Relaxed point defects in Y3Ni8 (Im-3m)

Each is one defect in a periodic cell, named by the atoms that it adds and removes. Nearby atoms may have rearranged, and its site needn't be the most stable one. Unless it was free, the lattice is the bulk crystal's, which may come from another functional.

One interstitial H atom (HNi32Y12, net moment 5.6 μB), relaxed in r2SCAN with the lattice free:
45
Lattice="-8.7071 0 0 0 -8.7071 0 -8.7071 -8.7071 8.7071" pbc="T T T"
Y -0.005 -6.177 -0.001
Ni -5.809 -5.813 -0.001
Ni -2.908 -5.813 -0.001
Ni -5.809 -2.912 -0.001
Ni -2.908 -2.912 -0.001
Y -0.005 -2.547 -0.001
Y -6.174 -0.009 -0.001
Y -2.543 -0.009 -0.001
Ni -4.359 -7.249 1.466
Ni -7.246 -4.362 1.466
Ni -1.472 -4.362 1.466
Ni -4.359 -1.475 1.466
Y -4.359 -4.362 1.818
Ni -6.533 -6.536 2.179
Ni -2.185 -6.536 2.179
Ni -6.533 -2.188 2.179
Ni -2.185 -2.188 2.179
Y -8.712 -8.716 2.537
Ni -5.809 -8.716 2.902
Ni -2.908 -8.716 2.902
Ni -8.712 -5.813 2.902
Ni -8.712 -2.912 2.902
Y -4.359 -10.535 4.353
Ni -10.179 -10.182 4.353
Ni -7.246 -10.182 4.353
Ni -10.179 -7.249 4.353
Ni -7.246 -7.249 4.353
Y -4.359 -6.897 4.353
Y -10.531 -4.362 4.353
Y -6.893 -4.362 4.353
H -4.359 -4.362 4.353
Ni -8.712 -11.619 5.803
Ni -11.615 -8.716 5.803
Ni -5.809 -8.716 5.803
Ni -8.712 -5.813 5.803
Y -8.712 -8.716 6.168
Ni -10.892 -10.895 6.527
Ni -6.533 -10.895 6.527
Ni -10.892 -6.536 6.527
Ni -6.533 -6.536 6.527
Y -13.066 -13.069 6.887
Ni -10.179 -13.069 7.24
Ni -7.246 -13.069 7.24
Ni -13.066 -10.182 7.24
Ni -13.066 -7.249 7.24
